Relaxed structures: Fm-3m DyH2(111) on Fm-3m K2Te(111)

7 cells of DyH2(111) on 3 of K2Te(111), with [2-31] along [1-21]; the film is strained by +3.0% and +3.0% in the plane and −0.8% along its normal. The learned potential PET-MAD placed the film on the substrate, for up to three pairs of terminations. DFT then relaxed up to 6 Å on each side of the interface, with the rest of the substrate held and the rest of the film rigid, and the same atoms of each slab alone.

The interface (28 Dy, 56 H, 24 K and 12 Te atoms), relaxed in r2SCAN+rVV10:
120
Lattice="0 9.9585 0 -8.6243 -4.9793 0 0 0 43.2" pbc="T T F"
K -2.876 -1.657 7.319
K -5.751 3.322 7.319
K -0.001 3.322 7.319
Te -5.75 0.001 8.424
Te 0 0.001 8.424
Te -2.875 4.98 8.424
K -5.741 -3.311 9.637
K -8.616 1.669 9.637
K -2.867 1.669 9.637
K -5.75 0 11.971
K 0 0 11.971
K -2.875 4.979 11.971
Te -5.75 -3.32 13.145
Te -2.875 1.66 13.145
Te 0 6.639 13.145
K -2.875 -1.66 14.318
K -5.75 3.32 14.318
K 0 3.319 14.318
K -5.75 -3.32 16.666
K -2.875 1.66 16.666
K 0 6.639 16.666
Te -2.875 -1.66 17.839
Te -5.75 3.32 17.839
Te 0 3.32 17.839
K -5.75 0 19.013
K 0 0 19.013
K -2.875 4.979 19.013
K -8.621 -1.661 21.304
K -2.882 -1.659 21.354
K -5.745 3.326 21.357
Te -0.053 0.058 22.433
Te -5.772 -0.071 22.465
Te -2.798 4.995 22.46
K -2.929 1.637 23.091
K -8.613 1.725 23.072
K -5.703 6.599 23.118
H -2.875 -1.548 25.269
H -6.587 -2.349 25.416
H -1.701 2.053 25.405
H -0.34 5.605 25.423
H -5.296 1.435 25.505
H -7.713 4.057 25.54
H -4.252 4.859 25.526
Dy -4.929 -0.789 26.137
Dy -1.198 -0.149 26.156
Dy -2.51 6.27 26.161
Dy -0.003 3.437 26.262
Dy -7.347 2.021 26.381
Dy -3.723 2.774 26.365
Dy -6.192 5.536 26.396
H -8.259 -3.673 26.841
H -6.965 -0.152 26.827
H -3.263 0.589 26.789
H -2.035 4.182 26.829
H -4.529 7.024 26.807
H -0.839 7.681 26.805
H -5.748 3.438 26.956
H -4.915 -0.839 28.347
H -8.623 -1.546 28.405
H -1.244 -0.133 28.357
H -2.463 6.293 28.358
H -7.386 2.004 28.495
H -3.69 2.726 28.484
H -6.165 5.57 28.509
Dy -8.247 -3.69 29.107
Dy -6.95 -0.145 29.103
Dy -3.283 0.576 29.086
Dy -2.046 4.178 29.103
Dy -4.505 7.005 29.096
Dy -0.83 7.704 29.092
Dy -5.742 3.433 29.167
H -6.57 -2.261 29.845
H -2.87 -1.539 29.836
H -1.651 2.021 29.845
H -0.4 5.574 29.843
H -5.328 1.289 29.858
H -7.818 4.15 29.86
H -4.096 4.879 29.858
H -8.222 -3.687 31.345
H -6.99 -0.13 31.345
H -3.294 0.581 31.345
H -5.758 3.426 31.345
H -2.062 4.138 31.345
H -4.526 6.983 31.345
H -0.83 7.694 31.345
Dy -6.577 -2.267 32.067
Dy -2.881 -1.556 32.067
Dy -5.346 1.29 32.067
Dy -1.649 2.001 32.067
Dy -7.81 4.135 32.067
Dy -4.113 4.846 32.067
Dy -0.417 5.558 32.067
H -4.937 -0.842 32.808
H -1.241 -0.13 32.808
H -7.401 2.004 32.808
H -3.705 2.715 32.808
H -0.009 3.426 32.808
H -6.169 5.56 32.808
H -2.473 6.272 32.808
H -6.579 -2.26 34.365
H -2.883 -1.549 34.365
H -5.347 1.297 34.365
H -1.651 2.008 34.365
H -7.811 4.142 34.365
H -4.115 4.853 34.365
H -0.419 5.565 34.365
Dy -4.938 -0.843 34.995
Dy -1.241 -0.132 34.995
Dy -7.402 2.002 34.995
Dy -3.705 2.713 34.995
Dy -0.009 3.425 34.995
Dy -6.17 5.559 34.995
Dy -2.473 6.27 34.995
H -8.233 -3.688 35.897
H -7.001 -0.131 35.897
H -3.305 0.58 35.897
H -5.769 3.426 35.897
H -2.073 4.137 35.897
H -4.537 6.982 35.897
H -0.841 7.693 35.897

The strained slab of Fm-3m DyH2(111) alone (28 Dy and 56 H atoms), relaxed in r2SCAN+rVV10:
84
Lattice="0 9.9585 0 -8.6243 -4.9793 0 0 0 24" pbc="T T F"
H -6.567 -2.247 6.775
H -2.871 -1.536 6.775
H -5.335 1.309 6.775
H -1.639 2.021 6.775
H -7.799 4.155 6.775
H -4.103 4.866 6.775
H -0.407 5.577 6.775
Dy -8.622 -1.534 7.683
Dy -4.926 -0.823 7.683
Dy -1.23 -0.111 7.683
Dy -7.39 2.023 7.683
Dy -3.694 2.734 7.683
Dy -6.158 5.579 7.683
Dy -2.462 6.291 7.683
H -8.209 -3.669 8.246
H -6.977 -0.112 8.246
H -3.281 0.599 8.246
H -5.745 3.444 8.246
H -2.049 4.156 8.246
H -4.513 7.001 8.246
H -0.817 7.712 8.246
H -8.615 -1.539 9.832
H -4.919 -0.828 9.832
H -1.223 -0.117 9.832
H -7.383 2.017 9.832
H -3.687 2.729 9.832
H -6.151 5.574 9.832
H -2.455 6.285 9.832
Dy -8.203 -3.671 10.518
Dy -6.971 -0.115 10.518
Dy -3.275 0.596 10.518
Dy -5.739 3.442 10.518
Dy -2.042 4.153 10.518
Dy -4.507 6.998 10.518
Dy -0.811 7.71 10.518
H -6.56 -2.243 11.267
H -2.864 -1.532 11.267
H -5.328 1.314 11.267
H -1.632 2.025 11.267
H -7.792 4.159 11.267
H -4.096 4.87 11.267
H -0.4 5.582 11.267
H -8.21 -3.675 12.761
H -6.978 -0.118 12.761
H -3.282 0.593 12.761
H -5.746 3.438 12.761
H -2.05 4.15 12.761
H -4.514 6.995 12.761
H -0.818 7.706 12.761
Dy -6.565 -2.255 13.483
Dy -2.869 -1.543 13.483
Dy -5.333 1.302 13.483
Dy -1.637 2.013 13.483
Dy -7.798 4.147 13.483
Dy -4.101 4.859 13.483
Dy -0.405 5.57 13.483
H -8.621 -1.541 14.224
H -4.925 -0.829 14.224
H -1.229 -0.118 14.224
H -7.389 2.016 14.224
H -3.693 2.727 14.224
H -6.157 5.573 14.224
H -2.461 6.284 14.224
H -6.567 -2.248 15.781
H -2.871 -1.536 15.781
H -5.335 1.309 15.781
H -1.639 2.02 15.781
H -7.799 4.154 15.781
H -4.103 4.866 15.781
H -0.407 5.577 15.781
Dy -8.621 -1.542 16.412
Dy -4.925 -0.831 16.412
Dy -1.229 -0.12 16.412
Dy -7.39 2.014 16.412
Dy -3.693 2.726 16.412
Dy -6.157 5.571 16.412
Dy -2.461 6.282 16.412
H -8.221 -3.675 17.314
H -6.989 -0.119 17.314
H -3.293 0.593 17.314
H -5.757 3.438 17.314
H -2.061 4.149 17.314
H -4.525 6.994 17.314
H -0.829 7.706 17.314
